Relaxed structures from a DFT study of these cases:
- Ni (Fm-3m)
- pseudomorphic Ni on Ag(111)

They can include metastable forms and reference structures, such as a clean host or a free molecule. Learned potentials proposed many of the starting structures, and made any amorphous part.

Whole layers (Ag8Ni, net moment 0.9 μB), relaxed in r2SCAN+rVV10 with the first 2 atoms held:
9
Lattice="2.8829 0 0 1.4414 2.4966 0 0 0 38.5" pbc="T T F"
Ag 1.441 0.832 2
Ag 2.883 1.664 4.354
Ag 0 0 6.707
Ag 1.442 0.832 9.065
Ag 2.883 1.665 11.422
Ag 0.001 0 13.783
Ag 1.442 0.832 16.143
Ag 2.883 1.664 18.507
Ni 0 0 20.572

Whole layers (Ag8Ni, net moment 0.9 μB), relaxed in r2SCAN+rVV10 with the first 2 atoms held:
9
Lattice="2.8829 0 0 1.4414 2.4966 0 0 0 38.5" pbc="T T F"
Ag 1.441 0.832 2
Ag 2.883 1.664 4.354
Ag 0.001 0 6.708
Ag 1.443 0.833 9.067
Ag 2.885 1.665 11.426
Ag 0.004 0.001 13.787
Ag 1.446 0.833 16.142
Ag 2.889 1.666 18.506
Ni 1.448 0.834 20.585

Whole layers (Ag8Ni, net moment 0.6 μB), relaxed in PBEsol with the first 2 atoms held:
9
Lattice="2.8668 0 0 1.4334 2.4827 0 0 0 38.2848" pbc="T T F"
Ag 1.433 0.828 1.989
Ag 2.867 1.655 4.33
Ag 2.866 0 6.668
Ag 1.433 0.828 9.015
Ag 2.866 1.655 11.36
Ag 2.865 0 13.708
Ag 1.432 0.828 16.051
Ag 2.865 1.655 18.392
Ni 2.865 0 20.424

Whole layers (Ag8Ni, net moment 0.6 μB), relaxed in rev-vdW-DF2 with the first 2 atoms held:
9
Lattice="2.9051 0 0 1.4526 2.5159 0 0 0 38.7976" pbc="T T F"
Ag 1.453 0.839 2.015
Ag 2.905 1.677 4.388
Ag 0 0 6.757
Ag 1.453 0.839 9.134
Ag 2.905 1.677 11.51
Ag 0 0 13.89
Ag 1.453 0.839 16.265
Ag 2.905 1.677 18.638
Ni 0 0 20.697

Whole layers (Ag8Ni, net moment 0.7 μB), relaxed in RPBE with the first 2 atoms held:
9
Lattice="2.9775 0 0 1.4888 2.5786 0 0 0 39.7643" pbc="T T F"
Ag 1.489 0.86 2.066
Ag 2.978 1.719 4.497
Ag 0 0 6.924
Ag 1.489 0.86 9.357
Ag 2.977 1.719 11.793
Ag 0 0 14.234
Ag 1.488 0.86 16.67
Ag 2.977 1.719 19.103
Ni 2.977 0 21.195

Whole layers (Ag8Ni2, net moment 1.7 μB), relaxed in r2SCAN+rVV10 with the first 2 atoms held:
10
Lattice="2.8829 0 0 1.4414 2.4966 0 0 0 38.5" pbc="T T F"
Ag 1.441 0.832 2
Ag 2.883 1.664 4.354
Ag 0 0 6.705
Ag 1.442 0.832 9.064
Ag 2.884 1.665 11.418
Ag 0.001 0 13.779
Ag 1.443 0.833 16.135
Ag 2.884 1.665 18.503
Ni 0.002 0.001 20.612
Ni 1.443 0.833 22.286

Whole layers (Ag8Ni2, net moment 1.7 μB), relaxed in r2SCAN+rVV10 with the first 2 atoms held:
10
Lattice="2.8829 0 0 1.4414 2.4966 0 0 0 38.5" pbc="T T F"
Ag 1.441 0.832 2
Ag 2.883 1.664 4.354
Ag 0 0 6.704
Ag 1.441 0.832 9.063
Ag 2.883 1.664 11.418
Ag 2.882 0 13.778
Ag 1.441 0.832 16.132
Ag 2.883 1.664 18.496
Ni 0 0 20.611
Ni 2.883 1.664 22.277

Whole layers (Ag8Ni2, net moment 1.4 μB), relaxed in PBEsol with the first 2 atoms held:
10
Lattice="2.8668 0 0 1.4334 2.4827 0 0 0 38.2848" pbc="T T F"
Ag 1.433 0.828 1.989
Ag 2.867 1.655 4.33
Ag 0 0 6.666
Ag 1.434 0.828 9.01
Ag 2.867 1.655 11.351
Ag 0.001 0 13.697
Ag 1.434 0.828 16.04
Ag 2.868 1.655 18.385
Ni 0.001 0 20.48
Ni 1.434 0.828 22.144

Whole layers (Ag8Ni2, net moment 1.4 μB), relaxed in rev-vdW-DF2 with the first 2 atoms held:
10
Lattice="2.9051 0 0 1.4526 2.5159 0 0 0 38.7976" pbc="T T F"
Ag 1.453 0.839 2.015
Ag 2.905 1.677 4.388
Ag 0 0 6.756
Ag 1.452 0.839 9.13
Ag 2.905 1.677 11.502
Ag 0 0 13.88
Ag 1.452 0.838 16.256
Ag 2.905 1.677 18.635
Ni 4.357 2.516 20.75
Ni 1.452 0.838 22.42

Whole layers (Ag8Ni2, net moment 1.5 μB), relaxed in RPBE with the first 2 atoms held:
10
Lattice="2.9775 0 0 1.4888 2.5786 0 0 0 39.7643" pbc="T T F"
Ag 1.489 0.86 2.066
Ag 2.978 1.719 4.497
Ag 0 0 6.921
Ag 1.489 0.859 9.353
Ag 2.978 1.719 11.784
Ag 0.001 0 14.223
Ag 1.489 0.859 16.659
Ag 2.978 1.719 19.104
Ni 1.489 2.578 21.268
Ni 1.489 0.859 22.944

Whole layers (Ag8Ni3, net moment 2.6 μB), relaxed in r2SCAN+rVV10 with the first 2 atoms held:
11
Lattice="2.8829 0 0 1.4414 2.4966 0 0 0 38.5" pbc="T T F"
Ag 1.441 0.832 2
Ag 2.883 1.664 4.354
Ag 2.884 0.003 6.704
Ag 1.443 0.837 9.061
Ag 2.885 1.671 11.417
Ag 2.886 0.008 13.775
Ag 1.444 0.841 16.131
Ag 2.885 1.673 18.493
Ni 2.885 0.008 20.588
Ni 1.443 0.84 22.324
Ni 2.884 1.672 24.044

Whole layers (Ag8Ni3, net moment 2.6 μB), relaxed in r2SCAN+rVV10 with the first 2 atoms held:
11
Lattice="2.8829 0 0 1.4414 2.4966 0 0 0 38.5" pbc="T T F"
Ag 1.441 0.832 2
Ag 2.883 1.664 4.354
Ag 0 0 6.705
Ag 1.441 0.832 9.063
Ag 2.883 1.665 11.419
Ag 0 0 13.779
Ag 1.442 0.832 16.136
Ag 2.883 1.665 18.5
Ni 1.441 2.496 20.593
Ni 1.441 0.832 22.313
Ni 1.441 2.496 24.032

Whole layers (Ag8Ni3, net moment 2.1 μB), relaxed in PBEsol with the first 2 atoms held:
11
Lattice="2.8668 0 0 1.4334 2.4827 0 0 0 38.2848" pbc="T T F"
Ag 1.433 0.828 1.989
Ag 2.867 1.655 4.33
Ag 0 0.001 6.666
Ag 1.434 0.829 9.012
Ag 2.867 1.657 11.354
Ag 2.868 0.003 13.702
Ag 1.434 0.831 16.044
Ag 2.868 1.659 18.39
Ni 2.867 0.003 20.472
Ni 1.434 0.83 22.213
Ni 2.867 1.658 23.917

Whole layers (Ag8Ni3, net moment 2 μB), relaxed in rev-vdW-DF2 with the first 2 atoms held:
11
Lattice="2.9051 0 0 1.4526 2.5159 0 0 0 38.7976" pbc="T T F"
Ag 1.453 0.839 2.015
Ag 2.905 1.677 4.388
Ag 0 0 6.756
Ag 1.453 0.839 9.134
Ag 2.905 1.678 11.508
Ag 0 0.001 13.889
Ag 1.453 0.84 16.264
Ag 2.906 1.68 18.642
Ni 2.906 0.003 20.745
Ni 1.454 0.842 22.49
Ni 2.906 1.681 24.203

Whole layers (Ag8Ni3, net moment 2.1 μB), relaxed in RPBE with the first 2 atoms held:
11
Lattice="2.9775 0 0 1.4888 2.5786 0 0 0 39.7643" pbc="T T F"
Ag 1.489 0.86 2.066
Ag 2.978 1.719 4.497
Ag 0 0.001 6.923
Ag 1.49 0.862 9.359
Ag 2.979 1.722 11.792
Ag 2.979 0.004 14.234
Ag 1.49 0.864 16.67
Ag 2.979 1.724 19.112
Ni 2.979 0.005 21.263
Ni 1.49 0.864 23.031
Ni 2.978 1.724 24.761

Whole layers (Ag8Ni, net moment 0.7 μB), relaxed in r2SCAN+rVV10 with the first 2 atoms held:
9
Lattice="2.8829 0 0 1.4414 2.4966 0 0 0 38.5" pbc="T T F"
Ag 1.441 0.832 2
Ag 2.883 1.664 4.354
Ag 0 0 6.708
Ag 1.441 0.832 9.068
Ag 2.883 1.664 11.429
Ag 0 0 13.792
Ag 1.441 0.832 16.151
Ni 2.883 1.664 18.221
Ag 0 0 20.27

Whole layers (Ag8Ni, net moment 0.6 μB), relaxed in r2SCAN+rVV10 with the first 2 atoms held:
9
Lattice="2.8829 0 0 1.4414 2.4966 0 0 0 38.5" pbc="T T F"
Ag 1.441 0.832 2
Ag 2.883 1.664 4.354
Ag 0 0 6.707
Ag 1.442 0.832 9.069
Ag 2.883 1.665 11.43
Ag 0.001 0 13.791
Ag 1.442 0.832 16.146
Ni 2.884 1.665 18.213
Ag 1.442 0.833 20.27

Whole layers (Ag8Ni, net moment 0.2 μB), relaxed in PBEsol with the first 2 atoms held:
9
Lattice="2.8668 0 0 1.4334 2.4827 0 0 0 38.2848" pbc="T T F"
Ag 1.433 0.828 1.989
Ag 2.867 1.655 4.33
Ag 0 0 6.667
Ag 1.433 0.828 9.013
Ag 2.867 1.655 11.36
Ag 0 0 13.706
Ag 1.434 0.828 16.041
Ni 2.867 1.655 18.094
Ag 0 0 20.128

Whole layers (Ag8Ni, net moment 0.2 μB), relaxed in rev-vdW-DF2 with the first 2 atoms held:
9
Lattice="2.9051 0 0 1.4526 2.5159 0 0 0 38.7976" pbc="T T F"
Ag 1.453 0.839 2.015
Ag 2.905 1.677 4.388
Ag 0 0 6.757
Ag 1.453 0.839 9.135
Ag 2.905 1.677 11.514
Ag 0 0 13.894
Ag 1.453 0.839 16.261
Ni 2.905 1.677 18.334
Ag 0 0 20.394

Whole layers (Ag8Ni, net moment 0.4 μB), relaxed in RPBE with the first 2 atoms held:
9
Lattice="2.9775 0 0 1.4888 2.5786 0 0 0 39.7643" pbc="T T F"
Ag 1.489 0.86 2.066
Ag 2.978 1.719 4.497
Ag 0 0 6.923
Ag 1.489 0.86 9.359
Ag 2.978 1.719 11.797
Ag 0 0 14.238
Ag 1.489 0.859 16.67
Ni 2.978 1.719 18.784
Ag 0 0 20.878
